Relaxed point defects in WMo3 (Fm-3m)

Each is one defect in a periodic cell, named by the atoms that it adds and removes. Nearby atoms may have rearranged, and its site needn't be the most stable one. Unless it was free, the lattice is the bulk crystal's, which may come from another functional.

One Mo vacancy (Mo47W16), relaxed in r2SCAN:
63
Lattice="-6.3106 6.3106 -6.3106 6.3106 6.3106 -6.3106 6.3106 -6.3106 -6.3106" pbc="T T T"
Mo 4.734 4.734 -17.35
Mo 7.887 1.581 -14.198
Mo 4.734 4.734 -14.203
Mo 7.887 4.729 -14.198
Mo 1.581 7.887 -14.198
Mo 4.729 7.887 -14.198
Mo 3.155 0.004 -12.617
Mo 0.004 3.155 -12.617
W 3.155 3.155 -12.587
Mo 6.307 3.155 -12.617
Mo 3.155 6.307 -12.617
Mo 7.887 -1.577 -11.04
Mo 1.587 1.587 -11.034
Mo 4.723 1.587 -11.034
Mo 7.892 1.577 -11.045
Mo 11.04 1.577 -11.045
Mo 1.587 4.723 -11.034
Mo 4.723 4.723 -11.034
Mo -1.577 7.887 -11.04
Mo 1.577 7.892 -11.045
Mo 1.577 11.04 -11.045
Mo 0.004 0.004 -9.466
W 3.155 0.034 -9.466
Mo 6.307 0.004 -9.466
W 9.466 0 -9.466
W 0.034 3.155 -9.466
W 6.277 3.155 -9.466
Mo 0.004 6.307 -9.466
W 3.155 6.277 -9.466
Mo 6.307 6.307 -9.466
W 0 9.466 -9.466
Mo 4.734 -4.729 -7.887
Mo 4.734 -1.581 -7.887
Mo 7.887 -1.577 -7.892
Mo 1.587 1.587 -7.898
Mo 4.723 1.587 -7.898
Mo -4.729 4.734 -7.887
Mo -1.581 4.734 -7.887
Mo 1.587 4.723 -7.898
Mo 4.723 4.723 -7.898
Mo -1.577 7.887 -7.892
W 3.155 -3.155 -6.311
W 0 0 -6.311
Mo 3.155 0.004 -6.315
W 6.311 0 -6.311
W -3.155 3.155 -6.311
Mo 0.004 3.155 -6.315
W 3.155 3.155 -6.345
Mo 6.307 3.155 -6.315
W 0 6.311 -6.311
Mo 3.155 6.307 -6.315
Mo 1.581 -1.577 -4.734
Mo 4.729 -1.577 -4.734
Mo -1.577 1.581 -4.734
Mo 1.577 1.577 -4.729
Mo -1.577 4.729 -4.734
Mo 3.155 -3.155 -3.155
W 3.155 0 -3.155
Mo -3.155 3.155 -3.155
W 0 3.155 -3.155
Mo 3.155 3.155 -3.155
Mo 1.577 1.577 -1.581
W 0 0 0

One interstitial H atom (HMo12W4), relaxed in r2SCAN with the lattice free:
17
Lattice="0 0 -6.3339 6.3383 -0.0017 0 0.0017 -6.3315 0" pbc="T T T"
Mo 0.011 -3.183 -6.312
W 3.199 -3.187 -6.312
W 0.017 -0.005 -6.312
Mo 3.195 -0.004 -6.312
Mo 1.61 -1.627 -4.777
Mo 1.61 -4.757 -4.737
Mo 4.78 -4.745 -4.738
Mo 4.777 -1.595 -4.734
W 3.249 -6.301 -3.145
Mo 6.298 -6.298 -3.145
W 0.015 -3.173 -3.145
Mo 3.202 -3.176 -3.145
H 1.605 -0.788 -3.145
Mo 1.61 -4.757 -1.554
Mo 4.78 -4.745 -1.553
Mo 4.777 -1.595 -1.557
Mo 1.61 -1.627 -1.514

One interstitial N atom (Mo48NW16), relaxed in r2SCAN with the lattice free:
65
Lattice="-6.3587 6.3056 6.3056 -6.3586 -6.3056 6.3056 6.3587 -6.3056 6.3056" pbc="T T T"
Mo -1.582 1.558 1.579
Mo -3.148 -3.154 3.154
W 0.02 -3.154 3.154
Mo 3.172 -3.154 3.154
W -3.174 -0.013 3.154
Mo 0.008 -0.013 3.154
Mo 1.597 -4.732 4.741
Mo 4.735 -4.724 4.748
Mo -4.762 -1.601 4.722
Mo -1.582 -1.585 4.728
Mo 1.597 -1.582 4.741
Mo -4.762 1.574 4.722
Mo -1.582 1.558 4.728
Mo -1.537 -4.721 4.751
Mo -3.148 -6.319 6.318
W 0.02 -6.319 6.319
Mo 3.172 -6.319 6.318
Mo -6.345 -3.179 6.294
W -3.181 -3.177 6.296
Mo 0.014 -3.154 6.319
W 3.178 -3.155 6.317
W -6.338 -0.013 6.294
Mo -3.187 -0.013 6.294
W -0.015 -0.013 6.3
Mo -6.345 3.152 6.294
W -3.181 3.15 6.296
Mo -4.762 -4.75 7.872
Mo -1.582 -4.744 7.888
Mo 1.597 -4.731 7.89
Mo -7.896 -1.611 7.861
Mo -4.762 -1.601 7.872
Mo -1.624 -1.608 7.865
Mo -7.896 1.585 7.861
Mo -4.762 1.574 7.872
Mo -1.624 1.581 7.865
Mo -7.94 4.721 7.885
Mo -4.762 4.723 7.872
W -3.174 -6.319 9.459
Mo 0.008 -6.319 9.459
Mo -9.507 -3.178 9.459
W -6.338 -3.179 9.459
Mo -3.187 -3.178 9.459
W -0.015 -3.173 9.459
W -9.192 -0.013 9.459
Mo -6.275 -0.013 9.459
W -3.245 -0.013 9.459
Mo -0.326 -0.013 9.459
Mo -1.582 -7.893 11.031
Mo -4.762 -4.75 11.047
Mo -1.582 -4.744 11.031
Mo -4.762 -1.601 11.047
Mo -7.896 -1.611 11.057
Mo -1.624 -1.608 11.054
Mo -3.148 -6.319 12.6
Mo -6.345 -3.179 12.625
W -3.181 -3.177 12.623
W -0.015 -0.013 12.619
Mo -4.761 -7.873 14.211
Mo -4.761 -4.765 14.211
Mo -7.94 -1.588 14.193
Mo -4.762 -1.601 14.196
N -4.758 -6.319 15.765
W -6.374 -3.16 15.765
Mo -4.761 -7.873 17.319
Mo -4.761 -4.765 17.319

One interstitial F atom (FMo48W16), relaxed in r2SCAN with the lattice free:
65
Lattice="-6.3323 6.3278 6.3302 -6.3364 -6.3319 6.3302 6.3323 -6.3278 6.3302" pbc="T T T"
Mo -1.576 -1.581 1.586
W 0.013 -3.16 3.166
Mo -3.162 -3.144 3.166
W -3.161 -0.005 3.166
Mo -3.138 3.114 3.166
Mo -4.743 -1.584 4.745
Mo -1.576 -1.581 4.746
Mo -4.743 1.554 4.746
Mo -4.74 -4.701 4.778
Mo -1.552 -4.735 4.756
Mo 4.737 -4.738 4.754
Mo -4.747 4.641 4.963
W -6.335 -6.325 6.344
Mo -3.158 -6.322 6.343
Mo -6.329 -3.167 6.333
W -3.161 -3.166 6.333
Mo 0.005 -3.174 6.317
W 3.178 -3.177 6.315
W -6.324 -0.008 6.33
Mo -3.165 -0.006 6.33
Mo -6.328 3.154 6.345
W -3.154 3.151 6.347
Mo 1.585 -1.687 7.699
Mo -4.744 -7.912 7.949
Mo -1.578 -7.914 7.917
Mo 1.589 -7.912 7.917
Mo -7.909 -4.755 7.912
Mo -4.745 -4.754 7.922
Mo -1.58 -4.754 7.914
Mo 1.59 -4.774 7.916
Mo -7.899 -1.595 7.906
Mo -4.746 -1.594 7.912
Mo -1.592 -1.596 7.907
Mo -7.884 1.593 7.906
Mo -4.741 1.573 7.917
Mo -1.595 1.59 7.908
Mo -3.17 -9.488 9.496
W 0.007 -9.478 9.496
Mo -6.326 -6.331 9.496
W -3.16 -6.327 9.496
Mo 0.01 -6.335 9.496
W -6.323 -3.169 9.496
Mo -3.171 -3.165 9.496
W -0.02 -3.218 9.496
Mo -6.281 -0.007 9.496
W -3.204 -0.007 9.496
W -9.244 0.102 9.496
Mo -0.247 0.097 9.496
Mo -4.744 -7.912 11.043
Mo -1.578 -7.914 11.075
Mo -7.909 -4.755 11.08
Mo -4.745 -4.754 11.07
Mo -1.58 -4.754 11.078
Mo -7.899 -1.595 11.086
Mo -4.746 -1.594 11.08
Mo -1.592 -1.596 11.085
Mo -4.741 1.573 11.075
W -6.335 -6.325 12.648
Mo -3.158 -6.322 12.649
Mo -6.329 -3.167 12.659
W -3.161 -3.166 12.659
W -6.324 -0.008 12.662
Mo -3.165 -0.006 12.662
Mo -4.74 -4.701 14.214
F -4.742 -7.065 15.826

One interstitial B atom (BMo48W16), relaxed in r2SCAN with the lattice free:
65
Lattice="-6.3098 6.3098 6.3622 -6.3098 -6.3098 6.3622 6.3098 -6.3098 6.3622" pbc="T T T"
W -0.002 -0.007 0.017
Mo 1.541 -1.617 1.641
Mo -0.017 -0.007 3.193
Mo -4.728 -1.595 4.767
Mo -1.589 -1.595 4.767
Mo 1.562 -1.596 4.767
Mo -4.728 1.581 4.767
Mo -1.589 1.581 4.767
W 3.151 -3.176 6.344
W -0.018 -0.007 6.344
W -0.006 -6.317 6.379
Mo -6.305 -3.171 6.357
W -3.159 -3.163 6.379
Mo -0.013 -3.171 6.357
Mo -3.159 -0.007 6.356
W -3.159 3.15 6.379
Mo -6.305 3.157 6.357
Mo -3.159 -6.317 6.753
Mo 1.577 -4.745 7.947
Mo 4.725 -4.745 7.947
Mo -4.73 -1.581 7.947
Mo -1.587 -1.581 7.947
Mo 1.541 -1.617 7.892
Mo -4.73 1.567 7.947
Mo -1.587 1.567 7.947
Mo -1.549 -7.927 8.003
Mo -4.769 -4.707 8.003
Mo -1.549 -4.707 8.003
W 3.151 -6.317 9.539
W -6.322 -3.153 9.542
W 0.005 -3.153 9.542
Mo 3.151 -3.164 9.516
Mo -6.311 -0.007 9.516
W -3.159 -0.007 9.539
Mo -0.006 -0.007 9.516
W -6.322 3.14 9.542
W -3.159 -6.317 9.609
Mo 0.009 -6.317 9.555
Mo -3.159 -3.149 9.555
Mo -3.159 3.135 9.555
Mo -1.57 -7.906 11.13
Mo -4.748 -4.728 11.13
Mo -1.57 -4.728 11.13
Mo -11.034 -1.572 11.127
Mo -7.903 -1.572 11.127
Mo -4.747 -1.576 11.129
Mo -1.571 -1.576 11.129
Mo -11.034 1.558 11.127
Mo -7.903 1.558 11.127
Mo -4.747 1.563 11.129
Mo -1.571 1.563 11.129
B -9.469 -0.007 11.153
Mo -3.159 -6.317 12.651
W 0.01 -6.317 12.706
Mo -6.322 -3.153 12.719
W -3.159 -3.148 12.706
Mo -3.159 -0.007 12.718
Mo -1.548 -7.927 14.254
Mo -4.769 -4.706 14.254
Mo -1.548 -4.706 14.254
Mo -4.732 -1.578 14.31
Mo -1.585 -1.578 14.31
W -3.159 -6.317 15.527
W -6.305 -3.17 15.904
Mo -3.159 -3.159 15.878

One interstitial O atom (Mo48OW16), relaxed in r2SCAN with the lattice free:
65
Lattice="-6.3608 6.3075 6.3075 -6.3608 -6.3075 6.3075 6.3608 -6.3075 6.3075" pbc="T T T"
Mo -1.582 1.56 1.579
Mo -3.156 -3.155 3.155
W -3.175 -0.013 3.155
Mo 0.009 -0.013 3.155
Mo -3.156 3.128 3.155
Mo -4.762 -4.729 4.746
Mo -1.543 -4.729 4.746
Mo 1.597 -4.733 4.742
Mo 4.74 -4.732 4.743
Mo -4.763 -1.592 4.722
Mo -1.582 -1.586 4.73
Mo -4.763 1.566 4.722
Mo -1.582 1.56 4.73
Mo -4.762 4.703 4.746
Mo -3.156 -6.321 6.321
Mo -6.344 -3.181 6.294
W -3.184 -3.178 6.297
Mo 0.017 -3.153 6.322
W 3.177 -3.156 6.319
W -6.342 -0.013 6.298
Mo -3.188 -0.013 6.299
W -0.01 -0.013 6.3
Mo -6.344 3.154 6.294
W -3.184 3.151 6.297
W -6.371 6.294 6.317
Mo -4.763 -4.753 7.883
Mo -1.582 -4.745 7.889
Mo 1.598 -4.742 7.894
Mo -7.904 -1.605 7.87
Mo -4.763 -1.601 7.875
Mo -1.621 -1.602 7.873
Mo 1.599 -1.605 7.871
Mo -7.904 1.579 7.87
Mo -4.763 1.574 7.875
Mo -1.621 1.575 7.873
Mo -7.943 4.721 7.886
W -3.175 -6.321 9.462
Mo 0.009 -6.321 9.462
W -6.342 -3.177 9.462
Mo -3.188 -3.177 9.462
W -0.01 -3.176 9.462
W -9.184 -0.013 9.462
Mo -6.271 -0.013 9.462
W -3.252 -0.013 9.462
Mo -0.338 -0.013 9.462
W -6.342 3.151 9.462
Mo -3.188 3.15 9.462
Mo -4.763 -7.889 11.041
Mo -1.582 -7.897 11.035
Mo -4.763 -4.753 11.041
Mo -1.582 -4.745 11.035
Mo -4.763 -1.601 11.049
Mo -7.904 -1.605 11.054
Mo -1.621 -1.602 11.051
Mo -3.156 -6.321 12.603
Mo -6.344 -3.181 12.63
W -3.184 -3.178 12.627
W -6.342 -0.013 12.626
Mo -3.188 -0.013 12.625
Mo -4.762 -4.729 14.178
Mo -11.124 -1.581 14.191
Mo -7.943 -1.589 14.197
Mo -4.763 -1.592 14.202
O -4.757 -6.321 15.77
W -6.371 -3.159 15.77

One interstitial C atom (CMo48W16), relaxed in r2SCAN with the lattice free:
65
Lattice="-6.3075 6.3075 6.3592 -6.3075 -6.3075 6.3591 6.3075 -6.3075 6.3591" pbc="T T T"
W -0.007 -0.007 0.019
Mo 1.548 -1.609 1.633
Mo -0.016 -0.007 3.191
Mo -4.727 -1.597 4.765
Mo -1.588 -1.597 4.765
Mo 1.562 -1.595 4.766
Mo -4.727 1.583 4.765
Mo -1.588 1.583 4.765
W 3.15 -3.174 6.342
W -0.017 -0.007 6.342
W -0.001 -6.314 6.378
Mo -6.301 -3.171 6.352
W -3.158 -3.157 6.378
Mo -0.014 -3.171 6.352
Mo -3.158 -0.007 6.354
W -3.158 3.144 6.378
Mo -6.301 3.157 6.352
Mo -3.158 -6.314 6.702
Mo 1.576 -4.743 7.944
Mo 4.724 -4.743 7.944
Mo -4.729 -1.581 7.944
Mo -1.586 -1.581 7.944
Mo 1.545 -1.612 7.894
Mo -4.729 1.567 7.944
Mo -1.586 1.567 7.944
Mo -1.556 -7.916 7.992
Mo -4.759 -4.712 7.992
Mo -1.556 -4.712 7.992
Mo 0.009 -6.314 9.55
W 3.15 -6.314 9.536
W -6.321 -3.151 9.54
W 0.005 -3.151 9.54
Mo 3.15 -3.169 9.51
Mo -3.158 -3.148 9.55
Mo -6.303 -0.007 9.51
W -3.158 -0.007 9.536
Mo -0.012 -0.007 9.51
W -6.321 3.138 9.541
Mo -3.158 3.134 9.55
W -3.158 -6.314 9.604
Mo -1.57 -7.902 11.125
Mo -4.746 -4.726 11.125
Mo -1.57 -4.726 11.125
Mo -11.017 -1.559 11.124
Mo -7.913 -1.559 11.124
Mo -4.747 -1.576 11.125
Mo -1.568 -1.576 11.125
C -9.465 -0.007 11.131
Mo -11.017 1.545 11.124
Mo -7.913 1.545 11.124
Mo -4.747 1.563 11.125
Mo -1.568 1.563 11.125
Mo -3.158 -6.314 12.643
W 0.009 -6.314 12.701
Mo -6.322 -3.15 12.711
W -3.158 -3.147 12.701
Mo -3.158 -0.007 12.713
Mo -1.553 -7.919 14.253
Mo -4.763 -4.709 14.253
Mo -1.553 -4.709 14.253
Mo -4.732 -1.578 14.303
Mo -1.584 -1.578 14.303
W -3.158 -6.314 15.548
W -6.302 -3.17 15.9
Mo -3.158 -3.153 15.869

One interstitial He atom (HeMo48W16), relaxed in r2SCAN with the lattice free:
65
Lattice="-6.3189 6.3211 6.3181 -6.3189 -6.3207 6.3176 6.3189 -6.3207 6.3176" pbc="T T T"
Mo -1.579 -1.581 1.598
Mo 1.579 -1.581 1.598
Mo -1.582 1.58 1.58
Mo -3.158 -3.157 3.162
W -3.158 -0.004 3.163
Mo 0 -0.002 3.157
Mo -4.733 -4.732 4.744
Mo -4.738 -1.581 4.743
Mo -1.578 -1.582 4.742
Mo 1.578 -1.582 4.742
Mo -4.733 1.57 4.743
W -6.319 -6.305 6.339
Mo -3.151 -6.318 6.326
Mo 3.151 -6.318 6.326
Mo -6.319 -3.154 6.317
W -3.159 -3.163 6.319
Mo 0 -3.161 6.297
W 3.159 -3.163 6.319
W -6.319 -0.005 6.318
Mo -3.16 0.002 6.318
W 0 -0.001 6.301
Mo -6.319 3.145 6.334
Mo -1.578 -7.902 7.9
Mo 1.578 -7.902 7.9
Mo -1.583 -4.754 7.887
Mo 1.583 -4.754 7.887
Mo -4.737 -4.741 7.898
Mo -7.894 -1.581 7.899
Mo -4.744 -1.581 7.899
Mo -1.592 -1.583 7.884
Mo -7.901 1.578 7.899
Mo -4.737 1.578 7.899
W 0 -3.306 9.406
Mo -3.161 -9.477 9.48
W 0 -9.461 9.478
W -3.161 -6.325 9.481
Mo 0 -6.341 9.478
Mo -9.469 -3.166 9.472
W -6.319 -3.163 9.473
Mo -3.168 -3.166 9.472
W -9.472 0.005 9.472
Mo -6.319 -0.001 9.475
W -3.166 0.005 9.472
W -6.319 3.16 9.474
He 0 -1.529 10.256
Mo -1.586 -11.052 11.062
Mo -1.581 -7.902 11.061
Mo -1.585 -4.751 11.061
Mo -7.895 -4.742 11.053
Mo -4.743 -4.742 11.053
Mo -10.933 -1.583 11.125
Mo -7.884 -1.581 11.055
Mo -4.754 -1.581 11.055
Mo -1.705 -1.583 11.125
Mo -7.896 1.579 11.053
Mo -4.742 1.579 11.053
Mo -3.159 -6.318 12.635
W -9.469 -3.165 12.645
Mo -6.319 -3.157 12.63
W -3.169 -3.165 12.645
W -6.319 -0.004 12.632
Mo -4.727 -7.904 14.202
Mo -7.904 -4.728 14.204
Mo -4.734 -4.728 14.204
Mo -6.319 -6.16 15.716

One interstitial Cu atom (CuMo48W16), relaxed in r2SCAN with the lattice free:
65
Lattice="-6.3606 6.3183 6.3667 -6.3605 -6.3112 6.3595 6.3606 -6.3111 6.3595" pbc="T T T"
Mo 1.567 -1.589 1.624
Mo -3.178 -3.139 3.178
W -3.178 0.016 3.183
Mo -0.012 -0.007 3.195
Mo -4.758 -1.598 4.764
Mo -1.597 -1.598 4.764
Mo 1.579 -1.597 4.768
Mo -4.76 1.559 4.767
Mo -1.596 1.559 4.767
Mo 0.001 -3.159 6.346
W -3.178 -3.138 6.347
Mo -3.178 0.023 6.346
W -0.012 -0.004 6.344
W 0.036 -6.305 6.378
Mo 3.183 -6.299 6.36
W 6.33 -6.305 6.378
Mo -3.178 -6.132 6.804
Mo 1.6 -4.73 7.947
Mo 4.766 -4.73 7.947
Mo -4.753 -1.571 7.932
Mo -1.602 -1.571 7.932
Mo 1.569 -1.585 7.911
Mo -4.759 1.587 7.945
Mo -1.596 1.587 7.945
Mo -1.562 -7.901 7.983
Mo 1.608 -7.885 7.956
Mo 4.758 -7.885 7.956
Mo -4.807 -4.696 7.999
Mo -1.548 -4.696 7.999
Mo -3.178 -9.466 9.541
W -6.313 -3.186 9.506
W -0.042 -3.186 9.506
Mo -3.178 -3.143 9.545
Mo -6.322 0.008 9.519
W -3.178 0.02 9.527
Mo -0.033 0.008 9.519
W -6.361 3.153 9.547
W -3.178 -6.322 9.623
Mo 0.018 -6.318 9.554
Mo -1.574 -7.908 11.128
Mo -4.768 -4.737 11.128
Mo -1.587 -4.737 11.128
Mo -7.575 -1.735 11.128
Mo 1.22 -1.735 11.128
Mo -4.697 -1.564 11.128
Mo -1.658 -1.564 11.128
Mo -7.937 1.553 11.127
Mo -4.761 1.579 11.13
Mo -1.595 1.579 11.13
Cu -9.538 -0.739 11.187
Mo -3.178 -6.319 12.637
W -3.178 -9.465 12.709
Mo 0.005 -9.47 12.705
W 0.017 -6.315 12.704
Mo -6.314 -3.178 12.746
Mo -0.041 -3.178 12.746
W -9.538 -3.12 12.724
W -3.178 -3.145 12.717
Mo -1.563 -7.896 14.271
Mo -4.802 -4.698 14.259
Mo -1.554 -4.698 14.259
W -3.178 -6.163 15.506
Mo -3.178 -9.435 15.887
W -6.355 -3.158 15.907
Mo -4.779 -4.759 17.486
